Relaxed point defects in PdS (P42/m)

Each is one defect in a periodic cell, named by the atoms that it adds and removes. Nearby atoms may have rearranged, and its site needn't be the most stable one. Unless it was free, the lattice is the bulk crystal's, which may come from another functional.

P in place of one S atom (PPd32S31, charge +1), relaxed in r2SCAN:
64
Lattice="6.4741 6.4741 -6.6358 6.4741 -6.4741 -6.6358 -6.4741 6.4741 -6.6358" pbc="T T T"
Pd 8.142 3.443 -16.588
S 2 5.249 -15.088
S 4.484 7.728 -15.07
Pd 6.478 6.464 -14.928
S 7.709 1.999 -14.789
S 5.216 4.481 -14.804
Pd 9.496 1.681 -13.277
Pd 2.857 1.821 -13.294
Pd 0.242 3.132 -13.307
Pd 6.459 3.242 -13.281
Pd 3.446 4.82 -13.282
Pd 3.027 8.144 -13.275
S 7.7 2 -11.765
S -1.149 4.419 -11.79
S 5.223 4.495 -11.761
S 1.241 8.464 -11.753
S -1.281 10.942 -11.746
Pd 0.012 0.032 -11.574
Pd 6.424 0.025 -11.633
P 1.242 1.935 -11.576
Pd 0.019 6.457 -11.609
S 1.989 -1.258 -11.479
S 8.438 -1.197 -11.487
S 4.4 1.318 -11.503
S 10.954 1.278 -11.479
S 2.005 5.216 -11.466
S 4.482 7.716 -11.481
Pd 8.161 -2.997 -10.004
Pd 3.226 0.012 -9.97
Pd 9.704 0.034 -9.965
Pd -1.658 3.036 -9.959
Pd 4.785 3.053 -9.95
Pd 8.139 3.435 -9.965
Pd 3.231 6.48 -9.951
Pd -1.701 9.488 -9.964
Pd 1.694 3.412 -9.93
S 2.018 -1.261 -8.427
S 4.479 1.253 -8.442
S -4.481 5.203 -8.445
S 1.981 5.264 -8.417
S -2.032 7.724 -8.425
S 4.471 7.731 -8.434
S 7.736 -4.516 -8.32
Pd 6.477 -0.006 -8.289
Pd -0.023 6.487 -8.257
Pd 6.474 6.471 -8.334
S 7.711 1.996 -8.153
S -1.251 4.481 -8.15
S 5.277 -2.041 -8.141
S 1.246 1.983 -8.13
S 5.217 4.491 -8.143
Pd 3.507 -1.72 -6.642
Pd 3.034 1.661 -6.64
Pd -0.008 3.24 -6.636
Pd 6.45 3.229 -6.63
Pd -3.038 4.791 -6.641
Pd 3.422 4.819 -6.631
S 1.256 2.002 -5.14
S -1.266 4.485 -5.122
Pd 0.014 0.001 -4.988
S 2.018 -1.272 -4.859
S 4.485 1.227 -4.844
Pd 3.245 -0.025 -3.327
Pd -1.675 3.019 -3.32

P in place of one S atom (PPd32S31, atomic moments summing to 0.8 μB), relaxed in r2SCAN:
64
Lattice="6.4741 6.4741 -6.6358 6.4741 -6.4741 -6.6358 -6.4741 6.4741 -6.6358" pbc="T T T"
Pd 8.14 3.452 -16.597
S 1.99 5.232 -15.082
S 4.479 7.726 -15.074
Pd 6.468 6.461 -14.918
S 7.72 2.001 -14.796
S 5.215 4.469 -14.804
Pd 9.502 1.688 -13.277
Pd 2.975 1.754 -13.252
Pd 0.104 3.183 -13.285
Pd 6.463 3.235 -13.28
Pd 3.44 4.802 -13.28
Pd 3.024 8.139 -13.277
S 7.712 1.999 -11.76
S -1.206 4.45 -11.78
S 5.221 4.484 -11.76
S 1.245 8.466 -11.757
P 1.246 1.969 -11.687
S -1.271 10.944 -11.745
Pd 0.016 0.041 -11.596
Pd 6.451 0.015 -11.623
Pd 0.008 6.461 -11.62
Pd 6.473 6.471 -11.605
S 1.996 -1.237 -11.484
S 8.448 -1.23 -11.478
S 4.446 1.286 -11.474
S 10.951 1.271 -11.476
S 1.997 5.207 -11.471
S 4.474 7.719 -11.48
Pd 8.142 -3.019 -9.975
Pd 3.236 0.006 -9.956
Pd 9.708 0.01 -9.963
Pd -1.666 3.04 -9.958
Pd 1.691 3.393 -9.96
Pd 8.15 3.444 -9.96
Pd 3.231 6.471 -9.953
Pd -1.685 9.478 -9.97
Pd 4.802 3.042 -9.943
S 1.996 -1.254 -8.434
S 4.478 1.256 -8.433
S -4.48 5.222 -8.441
S 1.995 5.238 -8.419
S -1.99 7.713 -8.445
S 4.474 7.734 -8.439
Pd 6.471 0.006 -8.302
Pd 0.004 6.483 -8.296
Pd 6.47 6.474 -8.289
S 7.74 -4.507 -8.22
S 5.232 -1.996 -8.172
S 7.718 2 -8.156
S -1.242 4.487 -8.159
S 1.242 1.974 -8.149
S 5.218 4.49 -8.143
Pd 3.467 -1.682 -6.646
Pd 3.027 1.665 -6.64
Pd -0.002 3.237 -6.643
Pd 6.459 3.235 -6.633
Pd -3.029 4.807 -6.643
Pd 3.435 4.822 -6.626
S 1.244 1.991 -5.128
S -1.253 4.486 -5.13
S 2 -1.26 -4.852
S 4.481 1.23 -4.85
Pd 3.241 -0.012 -3.33
Pd -1.679 3.032 -3.332

Al in place of one Pd atom (AlPd31S32, charge +1), relaxed in r2SCAN:
64
Lattice="6.4741 6.4741 -6.6358 6.4741 -6.4741 -6.6358 -6.4741 6.4741 -6.6358" pbc="T T T"
Pd 8.147 3.444 -16.601
Pd 3.241 6.463 -16.589
S 1.987 5.204 -15.082
S 4.477 7.717 -15.07
Pd 6.469 6.473 -14.937
S 7.746 1.99 -14.797
S 5.25 4.455 -14.804
Pd 9.519 1.666 -13.274
Al 3.101 2.047 -13.276
Pd 6.505 3.229 -13.274
Pd 3.453 4.724 -13.275
Pd 3.025 8.133 -13.277
S 1.25 2.014 -11.753
S 7.743 1.99 -11.751
S -1.265 4.475 -11.758
S 1.244 8.458 -11.76
S -1.246 10.958 -11.758
S 5.246 4.455 -11.746
Pd 0.004 -0.001 -11.612
Pd 6.482 0.006 -11.623
Pd -0.009 6.463 -11.635
Pd 6.465 6.474 -11.61
S 8.464 -1.251 -11.482
S 1.995 -1.247 -11.488
S 10.955 1.243 -11.468
S 4.486 1.267 -11.493
S 1.983 5.205 -11.47
S 4.473 7.718 -11.482
Pd 8.12 -3.028 -9.975
Pd 3.218 0.012 -9.97
Pd -1.665 3.025 -9.953
Pd 3.241 6.462 -9.963
Pd -1.652 9.493 -9.972
Pd 4.823 3.017 -9.942
Pd 1.653 3.446 -9.94
Pd 8.149 3.445 -9.95
S 1.994 -1.246 -8.449
S 4.475 1.24 -8.435
S -4.482 5.229 -8.429
S 1.992 5.225 -8.433
S -1.987 7.74 -8.421
S 4.48 7.719 -8.446
Pd 6.469 -0.012 -8.285
Pd 0.01 6.479 -8.292
S 7.726 -4.462 -8.163
S 5.21 -2 -8.158
S 1.24 1.987 -8.151
S 7.72 1.983 -8.156
S -1.244 4.485 -8.16
S 5.229 4.483 -8.155
Pd 6.453 -3.25 -6.641
Pd 3.435 -1.664 -6.639
Pd 3.03 1.667 -6.639
Pd -0.012 3.232 -6.64
Pd 6.476 3.236 -6.639
Pd -3.025 4.817 -6.642
Pd 3.446 4.81 -6.638
S 1.237 1.987 -5.128
S -1.248 4.486 -5.122
S 1.991 -1.246 -4.831
S 4.472 1.241 -4.842
Pd 3.216 0.012 -3.309
Pd -1.671 3.027 -3.328
Pd 0.002 0 -1.658

In in place of one Pd atom (InPd31S32, charge +1), loosely relaxed in r2SCAN:
64
Lattice="6.4741 6.4741 -6.6358 6.4741 -6.4741 -6.6358 -6.4741 6.4741 -6.6358" pbc="T T T"
Pd 6.457 6.479 -18.214
Pd 8.144 3.448 -16.598
Pd 3.236 6.459 -16.586
S 1.978 5.206 -15.08
S 4.471 7.722 -15.072
Pd 6.457 6.471 -14.943
S 7.749 1.988 -14.799
S 5.245 4.455 -14.812
Pd 9.516 1.664 -13.274
In 3.169 2.038 -13.276
Pd 6.494 3.224 -13.275
Pd 3.456 4.803 -13.275
Pd 3.031 8.139 -13.276
Pd 0.022 9.721 -13.274
S 7.747 1.988 -11.75
S -1.283 4.485 -11.757
S 1.254 8.459 -11.761
S -1.233 10.965 -11.766
S 1.152 2.021 -11.695
S 5.242 4.456 -11.739
Pd -0.003 6.463 -11.66
Pd 6.522 -0.018 -11.58
Pd 6.455 6.472 -11.605
S 8.495 -1.27 -11.49
S 1.999 -1.228 -11.477
S 10.938 1.243 -11.459
S 1.977 5.205 -11.471
S 4.468 7.722 -11.479
S 4.571 1.217 -11.362
Pd 8.096 -3.028 -9.987
Pd 8.151 3.448 -9.952
Pd 3.236 6.459 -9.964
Pd -1.621 9.492 -10.007
Pd 3.225 0.001 -9.929
Pd -1.68 3.032 -9.949
Pd 4.857 3.016 -9.907
Pd 1.628 3.445 -9.927
S -1.901 7.691 -8.554
S 4.464 7.717 -8.454
S 1.97 -1.253 -8.437
S 4.48 1.245 -8.401
S -4.474 5.248 -8.44
S 2.024 5.205 -8.425
Pd 6.471 -0.009 -8.259
Pd 0.05 6.456 -8.335
Pd 6.457 6.478 -8.333
S 7.627 -4.454 -8.22
S 5.193 -1.989 -8.159
S 7.73 1.986 -8.154
S -1.239 4.485 -8.161
S 1.227 1.985 -8.149
S 5.244 4.49 -8.148
Pd 6.405 -3.254 -6.64
Pd 3.415 -1.666 -6.64
Pd 3.024 1.679 -6.639
Pd -0.021 3.226 -6.639
Pd 3.469 4.796 -6.639
Pd -3.017 4.85 -6.641
S 1.225 1.985 -5.129
S -1.242 4.486 -5.119
S 4.48 1.245 -4.878
S 1.968 -1.253 -4.844
Pd 3.226 0 -3.352
Pd -1.687 3.033 -3.33

Sc in place of one Pd atom (Pd31S32Sc, charge +1), relaxed in r2SCAN:
64
Lattice="6.4741 6.4741 -6.6358 6.4741 -6.4741 -6.6358 -6.4741 6.4741 -6.6358" pbc="T T T"
Pd 6.457 6.447 -18.249
Pd 8.133 3.43 -16.59
S 1.983 5.213 -15.064
S 4.481 7.72 -15.076
Pd 6.473 6.468 -14.937
S 7.717 1.98 -14.789
S 5.239 4.473 -14.796
Pd 3.01 1.641 -13.273
Pd 9.499 1.651 -13.275
Pd 6.476 3.225 -13.274
Sc 0.603 3.8 -13.274
Pd 3.466 4.819 -13.273
Pd 3.024 8.131 -13.274
S 7.714 1.978 -11.76
S 5.238 4.474 -11.754
S 1.238 8.461 -11.76
S -1.261 10.941 -11.758
S 1.257 1.944 -11.715
S -1.295 4.489 -11.73
Pd 6.464 -0.01 -11.612
Pd -0.033 6.484 -11.603
Pd 6.473 6.468 -11.613
S 1.983 -1.271 -11.474
S 8.459 -1.254 -11.483
S 4.472 1.237 -11.475
S 10.95 1.242 -11.478
S 1.982 5.214 -11.485
S 4.48 7.719 -11.473
Pd 8.144 -3.047 -9.977
Pd 3.226 -0.013 -9.959
Pd 9.712 0.001 -9.966
Pd 4.796 3.022 -9.96
Pd 8.133 3.428 -9.959
Pd -1.676 9.495 -9.954
Pd -1.679 3.02 -9.947
Pd 1.669 3.428 -9.936
Pd 3.237 6.475 -9.948
S 1.986 -1.259 -8.439
S 4.459 1.25 -8.447
S -4.49 5.202 -8.44
S 1.986 5.22 -8.431
S -2 7.711 -8.437
S 4.477 7.715 -8.435
Pd 6.442 0.012 -8.297
Pd 6.459 6.446 -8.301
Pd -0.007 6.465 -8.283
S 7.732 -4.53 -8.197
S 5.181 -1.985 -8.185
S 7.715 1.986 -8.153
S -1.259 4.472 -8.152
S 5.215 4.467 -8.156
S 1.243 1.988 -8.148
Pd 3.433 -1.693 -6.639
Pd 3.028 1.667 -6.639
Pd -0.011 3.232 -6.639
Pd 6.464 3.229 -6.639
Pd -3.048 4.783 -6.639
Pd 3.433 4.793 -6.639
S 1.242 1.989 -5.13
S -1.262 4.471 -5.126
S 1.986 -1.26 -4.839
S 4.457 1.248 -4.83
Pd 3.226 -0.014 -3.318
Pd -1.68 3.019 -3.33

Ga in place of one Pd atom (GaPd31S32, charge +1), relaxed in r2SCAN:
64
Lattice="6.4741 6.4741 -6.6358 6.4741 -6.4741 -6.6358 -6.4741 6.4741 -6.6358" pbc="T T T"
Pd 8.148 3.447 -16.601
Pd 3.241 6.459 -16.587
S 1.984 5.203 -15.081
S 4.477 7.715 -15.069
Pd 6.469 6.472 -14.942
S 7.751 1.99 -14.799
S 5.253 4.453 -14.805
Pd 9.521 1.664 -13.275
Ga 3.126 2.075 -13.276
Pd 6.509 3.228 -13.275
Pd 3.448 4.712 -13.276
Pd 3.025 8.123 -13.276
Pd 0.006 9.712 -13.274
S 7.748 1.991 -11.751
S -1.272 4.478 -11.756
S 1.247 8.457 -11.759
S -1.244 10.962 -11.761
S 1.217 2.021 -11.738
S 5.249 4.452 -11.745
Pd 0.002 0.004 -11.615
Pd 6.489 0.004 -11.619
Pd -0.008 6.462 -11.64
Pd 6.464 6.472 -11.613
S 8.47 -1.255 -11.482
S 1.996 -1.242 -11.487
S 10.952 1.242 -11.465
S 4.51 1.257 -11.456
S 1.982 5.203 -11.471
S 4.474 7.716 -11.481
Pd 8.112 -3.028 -9.974
Pd 3.215 0.016 -9.965
Pd 3.241 6.459 -9.963
Pd -1.64 9.493 -9.977
Pd -1.671 3.025 -9.95
Pd 4.832 3.018 -9.935
Pd 1.641 3.446 -9.94
Pd 8.147 3.447 -9.949
S -1.963 7.731 -8.458
S 1.991 -1.247 -8.447
S 4.477 1.242 -8.429
S -4.478 5.232 -8.428
S 1.998 5.22 -8.432
S 4.478 7.717 -8.449
Pd 6.469 -0.013 -8.281
Pd 0.017 6.478 -8.299
S 7.693 -4.455 -8.178
S 5.203 -1.996 -8.159
S 1.238 1.987 -8.15
S 7.722 1.983 -8.155
S -1.244 4.486 -8.159
S 5.232 4.486 -8.152
Pd 6.435 -3.254 -6.641
Pd 3.429 -1.665 -6.638
Pd 3.03 1.671 -6.638
Pd -0.013 3.232 -6.639
Pd -3.024 4.815 -6.64
Pd 3.448 4.806 -6.638
S 1.234 1.987 -5.128
S -1.247 4.486 -5.12
S 1.987 -1.246 -4.832
S 4.475 1.243 -4.847
Pd 3.214 0.016 -3.312
Pd -1.673 3.026 -3.328
Pd 0.001 0.002 -1.67

Ge in place of one Pd atom (GePd31S32, charge +2), loosely relaxed in r2SCAN:
64
Lattice="6.4741 6.4741 -6.6358 6.4741 -6.4741 -6.6358 -6.4741 6.4741 -6.6358" pbc="T T T"
Pd 8.149 3.441 -16.602
Pd 3.248 6.45 -16.587
S 1.979 5.208 -15.081
S 4.48 7.709 -15.069
S 7.759 1.983 -14.799
S 5.274 4.453 -14.806
Pd 9.525 1.659 -13.274
Ge 3.107 2.155 -13.277
Pd 6.528 3.227 -13.275
Pd 3.446 4.692 -13.276
Pd 3.032 8.118 -13.276
Pd 0.005 9.71 -13.274
S -1.279 4.479 -11.754
S 1.247 8.452 -11.76
S -1.245 10.959 -11.76
S 1.198 2.025 -11.732
S 7.756 1.983 -11.75
S 5.27 4.452 -11.744
Pd 0.007 -0.005 -11.612
Pd 6.483 0.002 -11.641
Pd -0.012 6.463 -11.646
Pd 6.471 6.475 -11.608
S 1.996 -1.254 -11.489
S 8.466 -1.255 -11.479
S 10.954 1.236 -11.465
S 4.51 1.258 -11.458
S 1.976 5.21 -11.47
S 4.477 7.71 -11.48
Pd 8.12 -3.027 -9.972
Pd 3.207 0.025 -9.976
Pd -1.675 3.02 -9.951
Pd 3.248 6.451 -9.963
Pd -1.64 9.496 -9.97
Pd 4.832 3.019 -9.943
Pd 1.65 3.449 -9.945
Pd 8.149 3.44 -9.947
S 1.998 -1.246 -8.452
S -1.963 7.733 -8.458
S 4.475 1.247 -8.434
S -4.481 5.222 -8.427
S 1.994 5.22 -8.435
S 4.479 7.712 -8.447
Pd 0.001 0.001 -8.301
Pd 6.465 -0.013 -8.287
Pd 0.011 6.477 -8.286
S 7.673 -4.45 -8.184
S 5.196 -1.995 -8.16
S 1.24 1.992 -8.15
S 7.721 1.978 -8.153
S -1.248 4.481 -8.159
S 5.23 4.482 -8.153
Pd 6.426 -3.256 -6.64
Pd 3.428 -1.66 -6.638
Pd 3.032 1.691 -6.64
Pd -0.015 3.233 -6.638
Pd -3.025 4.821 -6.641
Pd 3.443 4.799 -6.638
S 1.237 1.99 -5.128
S -1.253 4.482 -5.122
S 1.995 -1.247 -4.827
S 4.473 1.248 -4.844
Pd 3.207 0.024 -3.303
Pd -1.676 3.021 -3.328
Pd 0.004 -0.005 -1.653

Ge in place of one Pd atom (GePd31S32), relaxed in r2SCAN:
64
Lattice="6.4741 6.4741 -6.6358 6.4741 -6.4741 -6.6358 -6.4741 6.4741 -6.6358" pbc="T T T"
Pd 6.455 6.477 -18.244
Pd 8.148 3.458 -16.595
Pd 3.236 6.473 -16.585
S 1.986 5.235 -15.076
S 4.48 7.73 -15.067
S 7.741 2 -14.797
S 5.261 4.486 -14.809
Pd 9.509 1.664 -13.272
Ge 3.135 2.259 -13.274
Pd 6.495 3.242 -13.273
Pd 3.449 4.789 -13.273
Pd 3.032 8.138 -13.272
Pd 0.014 9.722 -13.272
S -1.261 4.485 -11.758
S 1.254 8.471 -11.755
S -1.249 10.955 -11.755
S 1.204 1.995 -11.719
S 7.738 2 -11.747
S 5.259 4.485 -11.735
Pd -0.002 6.479 -11.656
Pd 6.501 -0.003 -11.609
S 8.488 -1.257 -11.484
S 2 -1.232 -11.485
S 10.945 1.249 -11.464
S 1.984 5.237 -11.471
S 4.478 7.729 -11.475
S 4.539 1.236 -11.438
Pd 8.101 -3.024 -9.962
Pd 3.242 0.006 -9.953
Pd -3.231 6.481 -9.957
Pd 3.235 6.474 -9.959
Pd -1.638 9.49 -9.975
Pd -1.67 3.036 -9.949
Pd 4.835 3.016 -9.931
Pd 1.632 3.451 -9.949
Pd 8.148 3.458 -9.95
S -1.936 7.709 -8.468
S 1.997 -1.237 -8.444
S 4.479 1.244 -8.421
S -4.472 5.243 -8.425
S 2.017 5.216 -8.424
S 4.472 7.723 -8.443
Pd 0.006 0.009 -8.316
Pd 6.474 0.004 -8.268
Pd 0.03 6.472 -8.321
Pd 6.456 6.475 -8.305
S 7.677 -4.479 -8.191
S 1.24 1.999 -8.154
S 7.73 1.995 -8.152
S -1.24 4.491 -8.159
S 5.227 4.48 -8.151
S 5.216 -1.99 -8.149
Pd 6.446 -3.259 -6.636
Pd 3.436 -1.663 -6.636
Pd 3.029 1.667 -6.637
Pd -0.003 3.246 -6.637
Pd -3.022 4.823 -6.636
Pd 3.46 4.816 -6.636
S 1.236 1.999 -5.121
S -1.243 4.49 -5.115
Pd 0.002 0.01 -4.959
S 4.478 1.245 -4.852
S 1.994 -1.236 -4.83
Pd -1.672 3.036 -3.322

Ge in place of one Pd atom (GePd31S32, charge +1, atomic moments summing to 0.8 μB), relaxed in r2SCAN:
64
Lattice="6.4741 6.4741 -6.6358 6.4741 -6.4741 -6.6358 -6.4741 6.4741 -6.6358" pbc="T T T"
Pd 6.466 6.473 -18.252
Pd 8.149 3.448 -16.6
Pd 3.24 6.466 -16.589
S 1.982 5.222 -15.083
S 4.48 7.721 -15.071
S 7.748 1.992 -14.798
S 5.267 4.471 -14.81
Pd 9.518 1.667 -13.275
Ge 3.117 2.216 -13.277
Pd 6.508 3.234 -13.275
Pd 3.449 4.745 -13.275
Pd 3.031 8.129 -13.276
Pd 0.009 9.715 -13.274
S 7.746 1.993 -11.751
S -1.271 4.483 -11.758
S 1.25 8.462 -11.76
S -1.248 10.957 -11.761
S 1.199 2.01 -11.728
S 5.264 4.47 -11.74
Pd 6.49 0.001 -11.615
Pd -0.007 6.471 -11.639
S 8.475 -1.255 -11.483
S 1.995 -1.243 -11.488
S 10.949 1.245 -11.467
S 1.98 5.223 -11.47
S 4.478 7.721 -11.479
S 4.521 1.248 -11.447
Pd 8.111 -3.025 -9.969
Pd 3.225 0.013 -9.966
Pd -1.671 3.03 -9.952
Pd 8.148 3.45 -9.951
Pd 3.239 6.466 -9.963
Pd -1.638 9.493 -9.975
Pd 4.834 3.019 -9.937
Pd 1.641 3.449 -9.947
S -1.951 7.721 -8.466
S 1.995 -1.242 -8.45
S 4.477 1.245 -8.429
S -4.477 5.233 -8.427
S 2.004 5.219 -8.432
S 4.476 7.719 -8.448
Pd 0.002 0.006 -8.314
Pd 6.47 -0.003 -8.271
Pd 0.019 6.475 -8.295
Pd 6.466 6.472 -8.303
S 7.673 -4.465 -8.188
S 5.206 -1.992 -8.158
S 1.241 1.995 -8.153
S 7.726 1.988 -8.155
S -1.245 4.486 -8.159
S 5.228 4.482 -8.152
Pd 6.435 -3.255 -6.64
Pd 3.432 -1.658 -6.64
Pd 3.032 1.678 -6.639
Pd -0.009 3.238 -6.64
Pd -3.024 4.82 -6.639
Pd 3.45 4.813 -6.639
S 1.237 1.995 -5.126
S -1.247 4.486 -5.121
Pd 0 0.006 -4.966
S 1.993 -1.241 -4.831
S 4.476 1.246 -4.848
Pd 3.224 0.014 -3.314
Pd -1.673 3.03 -3.328

Ti in place of one Pd atom (Pd31S32Ti, charge +2), relaxed in r2SCAN:
64
Lattice="6.4741 6.4741 -6.6358 6.4741 -6.4741 -6.6358 -6.4741 6.4741 -6.6358" pbc="T T T"
Pd 6.443 6.465 -18.279
Pd 8.134 3.435 -16.589
S 4.484 7.716 -15.074
S 1.953 5.182 -15.019
S 7.712 1.981 -14.791
S 5.247 4.476 -14.799
Pd 9.486 1.644 -13.274
Pd 2.981 1.703 -13.276
Pd 6.477 3.226 -13.274
Ti 0.649 3.805 -13.271
Pd 3.464 4.782 -13.275
Pd 3.025 8.137 -13.274
S 1.207 2.006 -11.762
S 7.709 1.98 -11.756
S -1.22 4.441 -11.781
S 5.244 4.476 -11.752
S 1.239 8.465 -11.76
S -1.258 10.946 -11.759
Pd -0.024 6.475 -11.654
Pd 6.458 -0.009 -11.619
S 1.979 -1.255 -11.48
S 8.452 -1.256 -11.478
S 4.459 1.247 -11.48
S 10.926 1.223 -11.471
S 1.956 5.184 -11.53
S 4.482 7.717 -11.472
Pd 8.122 -3.038 -9.965
Pd 3.229 -0.011 -9.958
Pd -1.662 3.005 -9.96
Pd 4.804 3.024 -9.96
Pd 8.136 3.433 -9.957
Pd 3.226 6.464 -9.965
Pd -1.671 9.498 -9.954
Pd 9.698 -0.011 -9.947
Pd 1.651 3.436 -9.949
S 2.009 -1.266 -8.432
S 4.465 1.246 -8.442
S -4.494 5.219 -8.434
S 1.98 5.22 -8.437
S -2.014 7.722 -8.435
S 4.454 7.698 -8.441
Pd 0.011 -0.003 -8.298
Pd 6.447 0.002 -8.25
Pd -0.013 6.467 -8.288
Pd 6.444 6.465 -8.27
S 7.714 1.989 -8.151
S -1.259 4.469 -8.157
S 5.218 4.471 -8.156
S 7.68 -4.466 -8.149
S 5.255 -2.034 -8.13
S 1.248 1.993 -8.15
Pd 3.473 -1.738 -6.637
Pd 3.033 1.676 -6.639
Pd -0.013 3.229 -6.639
Pd 6.467 3.235 -6.638
Pd -3.048 4.784 -6.638
Pd 3.432 4.796 -6.639
S 1.245 1.993 -5.128
S -1.262 4.468 -5.12
Pd 0.008 -0.003 -4.978
S 2.005 -1.268 -4.844
S 4.463 1.244 -4.835
Pd 3.227 -0.011 -3.32
Pd -1.666 3.007 -3.315

Ru in place of one Pd atom (Pd31RuS32, atomic moments summing to 1.9 μB), loosely relaxed in r2SCAN:
64
Lattice="6.4741 6.4741 -6.6358 6.4741 -6.4741 -6.6358 -6.4741 6.4741 -6.6358" pbc="T T T"
Ru 6.467 6.476 -18.25
Pd 8.155 3.445 -16.592
S 1.993 5.227 -15.078
S 4.475 7.729 -15.083
Pd 6.472 6.474 -14.996
S 7.713 1.995 -14.796
S 5.22 4.482 -14.813
Pd 3.022 1.671 -13.274
Pd 9.495 1.692 -13.276
Pd 0.007 3.236 -13.27
Pd 6.467 3.244 -13.286
Pd 3.445 4.813 -13.281
Pd 3.026 8.136 -13.273
S 7.709 2.002 -11.76
S -1.253 4.483 -11.758
S 5.223 4.487 -11.765
S 1.246 8.466 -11.757
S 1.245 1.996 -11.731
S -1.252 10.953 -11.731
Pd 6.471 0 -11.62
Pd -0.003 6.474 -11.616
Pd 6.471 6.475 -11.618
S 1.992 -1.256 -11.494
S 8.466 -1.252 -11.477
S 4.477 1.252 -11.477
S 10.949 1.26 -11.494
S 1.998 5.234 -11.478
S 4.481 7.725 -11.472
Pd 8.146 -3.034 -9.96
Pd 3.236 -0.007 -9.962
Pd 9.709 0.009 -9.963
Pd -1.687 3.032 -9.956
Pd 4.797 3.035 -9.961
Pd 8.133 3.445 -9.953
Pd 1.682 3.458 -9.955
Pd -1.686 9.49 -9.956
Pd 3.24 6.479 -9.95
S 1.997 -1.253 -8.449
S 4.479 1.248 -8.442
S -4.481 5.219 -8.425
S 2 5.231 -8.43
S -2.001 7.717 -8.43
S 4.477 7.732 -8.424
Pd 6.473 0 -8.298
Pd 0 6.474 -8.3
Pd 6.472 6.474 -8.28
S 5.23 -1.993 -8.152
S 1.252 1.992 -8.175
S 7.716 1.994 -8.152
S -1.241 4.481 -8.16
S 7.724 -4.479 -8.149
S 5.222 4.479 -8.15
Pd 3.443 -1.665 -6.638
Pd 3.024 1.658 -6.645
Pd 0.002 3.232 -6.649
Pd 6.465 3.24 -6.633
Pd -3.027 4.78 -6.641
Pd 3.449 4.798 -6.636
S 1.245 1.989 -5.129
S -1.243 4.475 -5.124
S 1.987 -1.251 -4.837
S 4.47 1.24 -4.841
Pd 3.229 -0.004 -3.314
Pd -1.666 3.03 -3.318

Ru in place of one Pd atom (Pd31RuS32, charge +2), loosely relaxed in r2SCAN:
64
Lattice="6.4741 6.4741 -6.6358 6.4741 -6.4741 -6.6358 -6.4741 6.4741 -6.6358" pbc="T T T"
Ru 6.229 6.697 -18.886
Pd 8.08 3.513 -16.6
Pd 3.236 6.441 -16.524
S 1.978 5.176 -15.04
S 4.475 7.726 -14.997
S 7.804 2.013 -14.792
S 5.247 4.482 -14.752
Pd 9.625 1.614 -13.27
Pd 3.038 1.652 -13.293
Pd 6.53 3.224 -13.271
Pd 3.441 4.762 -13.262
Pd 3.009 8.141 -13.252
Pd 0.02 9.714 -13.287
S 1.252 1.912 -11.751
S 7.782 1.968 -11.767
S -1.258 4.443 -11.752
S 5.24 4.451 -11.761
S -1.168 11.032 -11.794
S 1.231 8.471 -11.737
Pd 6.489 -0.003 -11.628
Pd -0.008 6.459 -11.642
Pd 6.475 6.466 -11.632
S 8.493 -1.251 -11.463
S 1.82 -1.124 -11.545
S 4.49 1.241 -11.495
S 1.962 5.17 -11.489
S 4.466 7.706 -11.483
S 10.961 1.243 -11.295
Pd 8.141 -3.044 -9.961
Pd 3.158 0.043 -9.991
Pd 4.809 3 -9.973
Pd 1.608 3.388 -9.951
Pd 8.165 3.424 -9.97
Pd 3.224 6.425 -9.982
Pd -3.206 6.505 -9.974
Pd -1.626 9.578 -9.962
Pd -1.665 3.056 -9.89
S 4.469 1.218 -8.459
S -4.445 5.212 -8.486
S 4.485 7.683 -8.502
S -1.953 7.774 -8.463
S 1.98 -1.211 -8.438
S 1.99 5.191 -8.448
Pd 6.505 6.42 -8.395
Pd 6.469 -0.036 -8.305
Pd 0.029 6.502 -8.305
S 7.738 -4.527 -8.204
Pd -0.007 0.011 -8.226
S 7.717 1.964 -8.162
S 5.25 4.446 -8.197
S 5.224 -2.028 -8.15
S 1.221 2.008 -8.106
S -1.265 4.539 -8.111
Pd 6.427 -3.389 -6.638
Pd 3.445 -1.672 -6.643
Pd 3.03 1.69 -6.641
Pd -0.031 3.276 -6.607
Pd -3.093 4.885 -6.629
Pd 3.512 4.856 -6.647
S 1.24 2.003 -5.126
S -1.298 4.514 -5.089
S 4.502 1.291 -4.852
S 2.009 -1.244 -4.84
Pd -1.68 3.014 -3.329
